Relaxed structures from a DFT study of Y on Rh's site in Rh (Fm-3m)

They can include metastable forms and reference structures, such as a clean host or a free molecule. Learned potentials proposed many of the starting structures, and made any amorphous part.

A periodic cell (Rh215Y), relaxed in r2SCAN:
216
Lattice="0 11.4064 11.4064 11.4064 0 11.4064 11.4064 11.4064 0" pbc="T T T"
Y 0 0 0
Rh 1.952 1.952 0
Rh 3.834 3.834 0
Rh 5.703 5.703 0
Rh 7.572 7.572 0
Rh 9.454 9.454 0
Rh 3.811 1.906 1.906
Rh 1.906 3.811 1.906
Rh 5.707 3.803 1.905
Rh 3.803 5.707 1.905
Rh 7.604 5.699 1.905
Rh 5.699 7.604 1.905
Rh 9.5 7.596 1.906
Rh 7.596 9.5 1.906
Rh 1.952 0 1.952
Rh 0 1.952 1.952
Rh 11.406 9.454 1.952
Rh 9.454 11.406 1.952
Rh 3.834 0 3.834
Rh 1.906 1.906 3.811
Rh 5.707 1.905 3.803
Rh 0 3.834 3.834
Rh 3.803 3.803 3.803
Rh 7.604 3.802 3.802
Rh 1.905 5.707 3.803
Rh 5.703 5.703 3.804
Rh 9.501 5.699 3.803
Rh 3.802 7.604 3.802
Rh 7.604 7.604 3.803
Rh 11.406 7.572 3.834
Rh 5.699 9.501 3.803
Rh 9.5 9.5 3.811
Rh 13.313 9.5 3.811
Rh 7.572 11.406 3.834
Rh 11.406 11.406 3.786
Rh 9.5 13.313 3.811
Rh 5.703 0 5.703
Rh 3.803 1.905 5.707
Rh 7.604 1.905 5.699
Rh 1.905 3.803 5.707
Rh 5.703 3.804 5.703
Rh 9.501 3.803 5.699
Rh 0 5.703 5.703
Rh 3.804 5.703 5.703
Rh 7.602 5.703 5.703
Rh 11.406 5.703 5.703
Rh 1.905 7.604 5.699
Rh 5.703 7.602 5.703
Rh 9.501 7.604 5.707
Rh 13.311 7.604 5.707
Rh 3.803 9.501 5.699
Rh 7.604 9.501 5.707
Rh 11.406 9.506 5.704
Rh 15.209 9.501 5.707
Rh 5.703 11.406 5.703
Rh 9.506 11.406 5.704
Rh 13.307 11.406 5.704
Rh 7.604 13.311 5.707
Rh 11.406 13.307 5.704
Rh 9.501 15.209 5.707
Rh 7.572 0 7.572
Rh 5.699 1.905 7.604
Rh 9.5 1.906 7.596
Rh 3.802 3.802 7.604
Rh 7.604 3.803 7.604
Rh 11.406 3.834 7.572
Rh 1.905 5.699 7.604
Rh 5.703 5.703 7.602
Rh 9.501 5.707 7.604
Rh 13.311 5.707 7.604
Rh 0 7.572 7.572
Rh 3.803 7.604 7.604
Rh 7.604 7.604 7.604
Rh 11.406 7.606 7.606
Rh 15.209 7.604 7.604
Rh 1.906 9.5 7.596
Rh 5.707 9.501 7.604
Rh 9.506 9.506 7.605
Rh 13.307 9.506 7.605
Rh 17.106 9.501 7.604
Rh 3.834 11.406 7.572
Rh 7.606 11.406 7.606
Rh 11.406 11.406 7.606
Rh 15.206 11.406 7.606
Rh 5.707 13.311 7.604
Rh 9.506 13.307 7.605
Rh 13.307 13.307 7.605
Rh 7.604 15.209 7.604
Rh 11.406 15.206 7.606
Rh 9.501 17.106 7.604
Rh 9.454 0 9.454
Rh 7.596 1.906 9.5
Rh 11.406 1.952 9.454
Rh 5.699 3.803 9.501
Rh 9.5 3.811 9.5
Rh 13.313 3.811 9.5
Rh 3.803 5.699 9.501
Rh 7.604 5.707 9.501
Rh 11.406 5.704 9.506
Rh 15.209 5.707 9.501
Rh 1.906 7.596 9.5
Rh 5.707 7.604 9.501
Rh 9.506 7.605 9.506
Rh 13.307 7.605 9.506
Rh 17.106 7.604 9.501
Rh 0 9.454 9.454
Rh 3.811 9.5 9.5
Rh 7.605 9.506 9.506
Rh 11.406 9.506 9.506
Rh 15.208 9.506 9.506
Rh 19.002 9.5 9.5
Rh 1.952 11.406 9.454
Rh 5.704 11.406 9.506
Rh 9.506 11.406 9.506
Rh 13.307 11.406 9.506
Rh 17.109 11.406 9.506
Rh 3.811 13.313 9.5
Rh 7.605 13.307 9.506
Rh 11.406 13.307 9.506
Rh 15.208 13.307 9.506
Rh 5.707 15.209 9.501
Rh 9.506 15.208 9.506
Rh 13.307 15.208 9.506
Rh 7.604 17.106 9.501
Rh 11.406 17.109 9.506
Rh 9.5 19.002 9.5
Rh 9.454 1.952 11.406
Rh 7.572 3.834 11.406
Rh 11.406 3.786 11.406
Rh 5.703 5.703 11.406
Rh 9.506 5.704 11.406
Rh 13.307 5.704 11.406
Rh 3.834 7.572 11.406
Rh 7.606 7.606 11.406
Rh 11.406 7.606 11.406
Rh 15.206 7.606 11.406
Rh 1.952 9.454 11.406
Rh 5.704 9.506 11.406
Rh 9.506 9.506 11.406
Rh 13.307 9.506 11.406
Rh 17.109 9.506 11.406
Rh 3.786 11.406 11.406
Rh 7.606 11.406 11.406
Rh 11.406 11.406 11.406
Rh 15.207 11.406 11.406
Rh 19.027 11.406 11.406
Rh 5.704 13.307 11.406
Rh 9.506 13.307 11.406
Rh 13.307 13.307 11.406
Rh 17.109 13.307 11.406
Rh 7.606 15.206 11.406
Rh 11.406 15.207 11.406
Rh 15.206 15.206 11.406
Rh 9.506 17.109 11.406
Rh 13.307 17.109 11.406
Rh 11.406 19.027 11.406
Rh 9.5 3.811 13.313
Rh 7.604 5.707 13.311
Rh 11.406 5.704 13.307
Rh 5.707 7.604 13.311
Rh 9.506 7.605 13.307
Rh 13.307 7.605 13.307
Rh 3.811 9.5 13.313
Rh 7.605 9.506 13.307
Rh 11.406 9.506 13.307
Rh 15.208 9.506 13.307
Rh 5.704 11.406 13.307
Rh 9.506 11.406 13.307
Rh 13.307 11.406 13.307
Rh 17.109 11.406 13.307
Rh 7.605 13.307 13.307
Rh 11.406 13.307 13.307
Rh 15.208 13.307 13.307
Rh 19.002 13.313 13.313
Rh 9.506 15.208 13.307
Rh 13.307 15.208 13.307
Rh 17.106 15.209 13.311
Rh 11.406 17.109 13.307
Rh 15.209 17.106 13.311
Rh 13.313 19.002 13.313
Rh 9.501 5.707 15.209
Rh 7.604 7.604 15.209
Rh 11.406 7.606 15.206
Rh 5.707 9.501 15.209
Rh 9.506 9.506 15.208
Rh 13.307 9.506 15.208
Rh 7.606 11.406 15.206
Rh 11.406 11.406 15.207
Rh 15.206 11.406 15.206
Rh 9.506 13.307 15.208
Rh 13.307 13.307 15.208
Rh 17.106 13.311 15.209
Rh 11.406 15.206 15.206
Rh 15.209 15.209 15.209
Rh 19.01 15.209 15.209
Rh 13.311 17.106 15.209
Rh 17.11 17.11 15.211
Rh 15.209 19.01 15.209
Rh 9.501 7.604 17.106
Rh 7.604 9.501 17.106
Rh 11.406 9.506 17.109
Rh 9.506 11.406 17.109
Rh 13.307 11.406 17.109
Rh 11.406 13.307 17.109
Rh 15.209 13.311 17.106
Rh 13.311 15.209 17.106
Rh 17.11 15.211 17.11
Rh 15.211 17.11 17.11
Rh 19.009 17.11 17.11
Rh 17.11 19.009 17.11
Rh 9.5 9.5 19.002
Rh 11.406 11.406 19.027
Rh 13.313 13.313 19.002
Rh 15.209 15.209 19.01
Rh 17.11 17.11 19.009
Rh 19.01 19.01 19.01
